Relaxed structures: P212121 BeO2H2(001) on P63mc BeO(11-20)

1 cell of BeO2H2(001) on 1 of BeO(11-20), with [100] along [0001]; the film is strained by +2.0% and −1.5% in the plane and +0.0% along its normal. The learned potential PET-MAD placed the film on the substrate, for up to three pairs of terminations. DFT then relaxed up to 6 Å on each side of the interface, with the rest of the substrate held and the rest of the film rigid, and the same atoms of each slab alone.

The interface (34 Be, 20 H and 44 O atoms), relaxed in r2SCAN+rVV10:
98
Lattice="4.3662 0 0 0 4.657 0 0 0 46.08" pbc="T T F"
O 2.756 0.756 6.668
O 0.573 3.904 6.669
Be 4.259 0.61 6.849
Be 2.075 4.052 6.849
Be 2.186 1.57 7.932
Be 0.002 3.09 7.932
O 0.538 1.551 7.964
O 2.72 3.108 7.963
O 2.716 0.781 9.322
Be 4.362 0.772 9.337
O 0.533 3.877 9.322
Be 2.179 3.886 9.338
O 0.533 1.552 10.659
Be 2.183 1.552 10.659
Be 0 3.105 10.659
O 2.716 3.105 10.659
Be 0 0.776 12.004
O 2.716 0.776 12.004
O 0.533 3.881 12.004
Be 2.183 3.881 12.004
O 0.533 1.552 13.348
Be 2.183 1.552 13.348
Be 0 3.105 13.348
O 2.716 3.105 13.348
Be 0 0.776 14.692
O 2.716 0.776 14.692
O 0.533 3.881 14.692
Be 2.183 3.881 14.692
O 0.533 1.552 16.037
Be 2.183 1.552 16.037
Be 0 3.105 16.037
O 2.716 3.105 16.037
O 2.715 0.774 17.374
Be 4.362 0.777 17.39
O 0.533 3.881 17.382
Be 2.183 3.88 17.376
O 0.529 1.547 18.747
Be 2.185 1.544 18.728
O 2.715 3.099 18.696
Be 4.357 3.098 18.706
O 2.715 0.756 20.051
Be 4.358 0.755 20.115
O 0.533 3.873 20.092
Be 2.186 3.863 20.069
Be 4.262 2.956 21.213
O 2.74 3.054 21.311
Be 2.183 1.559 21.419
O 0.56 1.568 21.478
H 2.841 4.409 22.367
O 2.824 0.695 22.654
Be 4.236 1.315 23.076
H 1.677 0.458 23.673
O 3.926 2.763 23.704
H 2.993 2.798 23.995
O 0.768 0.442 24.06
Be 0.35 3.713 24.756
H 1.354 1.888 25.133
O 1.611 2.819 25.253
O 3.768 4.109 26.014
H 3.545 0.395 26.137
Be 2.539 3.199 26.538
H 0.758 4.23 27.139
O 3.091 1.826 27.215
H 3.983 1.899 27.619
O 1.646 4.151 27.552
Be 2.207 0.862 28.224
H 1.215 2.696 28.638
O 0.979 1.762 28.781
O 3.151 0.426 29.475
H 3.376 4.148 29.613
Be 0.013 1.336 30.021
H 1.781 0.29 30.624
O 3.825 2.699 30.709
O 0.89 0.37 31.03
H 2.935 2.622 31.117
Be 0.345 3.659 31.716
H 1.337 1.805 32.114
O 1.566 2.738 32.253
O 3.758 4.093 32.962
H 3.523 0.368 33.103
Be 2.522 3.186 33.493
H 0.758 4.23 34.096
O 3.091 1.826 34.171
O 1.646 4.151 34.508
H 3.983 1.899 34.575
Be 2.21 0.862 35.187
H 1.197 2.718 35.59
O 0.984 1.777 35.726
O 3.172 0.429 36.423
H 3.35 4.142 36.571
Be 0.037 1.31 36.975
H 1.849 0.459 37.69
O 3.915 2.672 37.708
O 0.914 0.298 37.913
H 3.081 2.651 38.287
Be 0.723 3.478 38.34
O 1.817 2.817 39.141
H 1.595 1.926 39.423

The strained slab of P212121 BeO2H2(001) alone (10 Be, 20 H and 20 O atoms), relaxed in r2SCAN+rVV10:
50
Lattice="4.3662 0 0 0 4.657 0 0 0 30.24" pbc="T T F"
H 3.131 4.289 6.549
O 2.899 0.521 6.832
Be 3.993 1.187 7.633
H 1.628 0.359 7.69
O 3.795 2.659 8.063
O 0.798 0.379 8.272
H 2.861 2.818 8.3
Be 0.309 3.67 9.004
H 1.361 1.84 9.396
O 1.538 2.784 9.556
O 3.725 4.136 10.25
H 3.514 0.419 10.4
Be 2.504 3.213 10.794
H 0.734 4.253 11.401
O 3.067 1.849 11.476
O 1.622 4.173 11.813
H 3.959 1.922 11.88
Be 2.183 0.885 12.485
H 1.191 2.719 12.899
O 0.955 1.785 13.042
O 3.127 0.449 13.737
H 3.352 4.171 13.874
Be 4.355 1.359 14.282
H 1.757 0.313 14.885
O 3.801 2.721 14.97
O 0.866 0.393 15.291
H 2.911 2.645 15.378
Be 0.321 3.682 15.977
H 1.313 1.827 16.376
O 1.542 2.76 16.514
O 3.734 4.115 17.224
H 3.499 0.39 17.365
Be 2.498 3.209 17.754
O 3.067 1.849 18.432
H 0.734 4.253 18.357
H 3.959 1.922 18.837
O 1.622 4.173 18.769
Be 2.186 0.885 19.448
H 1.173 2.741 19.851
O 0.96 1.8 19.988
O 3.148 0.452 20.684
H 3.327 4.165 20.832
Be 0.013 1.333 21.236
H 1.825 0.481 21.951
O 3.891 2.695 21.969
O 0.89 0.321 22.174
H 3.057 2.674 22.548
Be 0.699 3.5 22.602
O 1.794 2.84 23.402
H 1.571 1.949 23.684

The interface (34 Be, 20 H and 44 O atoms), relaxed in r2SCAN+rVV10:
98
Lattice="4.3662 0 0 0 4.657 0 0 0 46.08" pbc="T T F"
O 2.756 0.756 6.585
O 0.573 3.904 6.585
Be 4.259 0.61 6.766
Be 2.075 4.052 6.766
Be 2.186 1.57 7.849
Be 0.002 3.09 7.848
O 0.538 1.551 7.881
O 2.72 3.108 7.88
O 2.716 0.781 9.238
O 0.533 3.877 9.238
Be 4.362 0.772 9.254
Be 2.179 3.886 9.254
O 0.533 1.552 10.576
Be 2.183 1.552 10.576
Be 0 3.105 10.576
O 2.716 3.105 10.576
Be 0 0.776 11.92
O 2.716 0.776 11.92
O 0.533 3.881 11.92
Be 2.183 3.881 11.92
O 0.533 1.552 13.264
Be 2.183 1.552 13.264
Be 0 3.105 13.264
O 2.716 3.105 13.264
Be 0 0.776 14.609
O 2.716 0.776 14.609
O 0.533 3.881 14.609
Be 2.183 3.881 14.609
O 0.533 1.552 15.953
Be 2.183 1.552 15.953
Be 0 3.105 15.953
O 2.716 3.105 15.953
Be 0 0.777 17.294
O 2.717 0.776 17.301
O 0.533 3.883 17.291
Be 2.182 3.881 17.297
O 0.535 1.554 18.636
Be 2.186 1.555 18.646
O 2.716 3.107 18.638
Be 4.365 3.107 18.631
Be 0.006 0.776 19.974
O 2.723 0.779 20.007
O 0.529 3.885 19.97
Be 2.18 3.878 19.997
O 0.558 1.569 21.306
Be 2.194 1.608 21.326
O 2.715 3.103 21.318
Be 4.304 3.099 21.285
H 1.414 3.698 22.46
H 2.767 4.5 22.478
O 0.477 3.904 22.626
Be 0.111 0.83 22.67
O 2.833 0.784 22.755
H 0.587 2.564 23.694
O 0.707 1.619 23.899
Be 2.116 1.11 24.386
H 0.779 4.283 25.058
O 2.929 2.179 25.198
H 3.88 2.045 25.296
O 1.682 4.494 25.317
Be 2.218 3.221 26.185
H 1.113 1.435 26.647
O 0.938 2.38 26.738
O 3.112 3.735 27.447
H 3.347 0.01 27.588
Be 4.348 2.828 27.978
H 1.745 3.872 28.58
O 3.779 1.468 28.656
O 0.857 3.793 28.993
H 2.886 1.541 29.06
Be 0.296 0.505 29.665
H 1.288 2.338 30.079
O 1.524 1.404 30.222
O 3.718 0.069 30.917
H 3.493 3.79 31.054
Be 2.49 0.978 31.462
H 0.722 4.589 32.065
O 3.044 2.341 32.15
O 1.613 0.012 32.471
H 3.935 2.264 32.558
Be 2.158 3.301 33.157
H 1.166 1.447 33.556
O 0.938 2.38 33.694
O 3.112 3.735 34.404
H 3.347 0.01 34.544
Be 4.34 2.819 34.937
O 3.773 1.448 35.605
H 1.729 3.862 35.622
H 2.852 1.54 35.897
O 0.823 3.779 35.973
Be 0.239 0.452 36.682
H 1.148 2.365 37.087
O 1.434 1.441 37.213
O 3.56 0.068 37.831
Be 2.664 1.273 38.15
H 3.416 3.825 38.237
O 3.086 2.448 38.991
H 3.864 2.291 39.527

The strained slab of P212121 BeO2H2(001) alone (10 Be, 20 H and 20 O atoms), relaxed in r2SCAN+rVV10:
50
Lattice="4.3662 0 0 0 4.657 0 0 0 32" pbc="T T F"
H 1.713 3.858 7.024
O 0.939 3.698 7.568
H 1.273 2.314 8.321
Be 0.517 0.215 8.415
O 1.413 1.421 8.742
O 3.656 0.041 9.353
H 3.368 3.772 9.48
Be 2.464 1.037 9.887
O 3.051 2.361 10.6
H 0.701 4.607 10.669
O 1.625 0.03 10.956
H 3.956 2.283 10.959
Be 2.196 3.321 11.631
H 1.196 1.466 12.05
O 0.972 2.405 12.171
O 3.146 3.76 12.881
H 3.381 0.035 13.021
Be 0.016 2.853 13.411
H 1.78 3.897 14.014
O 3.813 1.494 14.089
O 0.892 3.818 14.426
H 2.92 1.567 14.493
Be 0.331 0.53 15.098
H 1.323 2.363 15.512
O 1.558 1.43 15.655
O 3.752 0.094 16.35
H 3.528 3.816 16.487
Be 2.525 1.004 16.895
H 0.757 4.614 17.498
O 3.079 2.366 17.584
O 1.647 0.038 17.904
H 3.969 2.289 17.991
Be 2.193 3.326 18.59
H 1.2 1.472 18.989
O 0.972 2.405 19.128
O 3.146 3.76 19.837
H 3.381 0.035 19.978
Be 0.009 2.844 20.37
O 3.808 1.474 21.038
H 1.764 3.888 21.055
H 2.886 1.565 21.33
O 0.858 3.804 21.406
Be 0.273 0.478 22.115
H 1.183 2.391 22.521
O 1.469 1.466 22.646
O 3.595 0.093 23.265
Be 2.699 1.298 23.583
H 3.451 3.851 23.67
O 3.12 2.474 24.424
H 3.898 2.317 24.96
